Relaxed surfaces of RuTiO4 (Cmmm)

Miller indices refer to the conventional cell with roughly a = 6.4 Å, b = 6.5 Å, c = 3.0 Å. A slab's termination, or an adsorbate's site, needn't be the most stable one. Unless it was free, the lattice is the bulk crystal's, which may come from another functional.

A (010) slab (32 O, 8 Ru and 8 Ti atoms), relaxed in r2SCAN:
48
Lattice="6.1019 0 0 0 6.4268 0 0 0 26.9155" pbc="T T F"
O 1.525 0 7.319
O 4.576 0 7.319
Ru 0 0 8.45
Ru 3.051 0 8.45
O 0 2.008 8.48
O 3.051 2.008 8.48
O 0 4.419 8.48
O 3.051 4.419 8.48
Ti 1.525 3.213 8.813
Ti 4.576 3.213 8.813
O 1.525 0 9.785
O 4.576 0 9.785
O 1.525 3.213 10.585
O 4.576 3.213 10.585
Ti 1.525 0 11.729
Ti 4.576 0 11.729
O 0 1.247 11.817
O 3.051 1.247 11.817
O 0 5.18 11.817
O 3.051 5.18 11.817
Ru 0 3.213 11.952
Ru 3.051 3.213 11.952
O 1.525 3.213 13.172
O 4.576 3.213 13.172
O 1.525 0 13.743
O 4.576 0 13.743
Ru 0 0 14.963
Ru 3.051 0 14.963
O 0 1.966 15.099
O 3.051 1.966 15.099
O 0 4.461 15.099
O 3.051 4.461 15.099
Ti 1.525 3.213 15.187
Ti 4.576 3.213 15.187
O 1.525 0 16.331
O 4.576 0 16.331
O 1.525 3.213 17.13
O 4.576 3.213 17.13
Ti 1.525 0 18.103
Ti 4.576 0 18.103
O 0 1.205 18.435
O 3.051 1.205 18.435
O 0 5.222 18.435
O 3.051 5.222 18.435
Ru 0 3.213 18.465
Ru 3.051 3.213 18.465
O 1.525 3.213 19.596
O 4.576 3.213 19.596

A (130) slab (40 O, 10 Ru and 10 Ti atoms), relaxed in r2SCAN with the first 24 atoms held:
60
Lattice="6.1019 0 0 0 10.1665 0 0 0 25.4798" pbc="T T F"
O 0 4.258 11.215
O 3.051 4.258 11.215
O 1.525 9.794 11.432
O 4.576 9.794 11.432
Ti 1.525 3.076 11.611
Ti 4.576 3.076 11.611
O 1.525 6.525 11.79
O 4.576 6.525 11.79
O 0 1.893 12.007
O 3.051 1.893 12.007
Ru 0 0.029 12.631
Ru 3.051 0.029 12.631
O 0 8.331 13.256
O 3.051 8.331 13.256
O 1.525 3.699 13.473
O 4.576 3.699 13.473
Ti 1.525 7.148 13.652
Ti 4.576 7.148 13.652
O 1.525 0.43 13.831
O 4.576 0.43 13.831
O 0 5.966 14.048
O 3.051 5.966 14.048
Ru 0 4.101 14.672
Ru 3.051 4.101 14.672
O 1.525 2.05 7.411
O 4.576 2.05 7.411
Ru 0 2.021 8.504
Ru 3.051 2.021 8.504
O 0 0.108 9.007
O 3.051 0.108 9.007
O 1.525 5.739 9.453
O 4.576 5.739 9.453
Ti 1.525 9.22 9.736
Ti 4.576 9.22 9.736
O 1.525 2.414 9.778
O 4.576 2.414 9.778
O 0 8.007 9.844
O 3.051 8.007 9.844
Ru 0 6.092 10.54
Ru 3.051 6.092 10.54
O 0 2.275 15.398
O 3.051 2.275 15.398
Ti 1.525 0.992 15.532
Ti 4.576 0.992 15.532
O 1.525 7.803 15.544
O 4.576 7.803 15.544
O 1.525 4.495 15.912
O 4.576 4.495 15.912
O 0 10.154 16.17
O 3.051 10.154 16.17
Ru 0 8.19 16.817
Ru 3.051 8.19 16.817
O 0 6.389 17.461
O 3.051 6.389 17.461
Ti 1.525 5.014 17.676
Ti 4.576 5.014 17.676
O 1.525 8.636 17.858
O 4.576 8.636 17.858
O 0 4.158 18.303
O 3.051 4.158 18.303
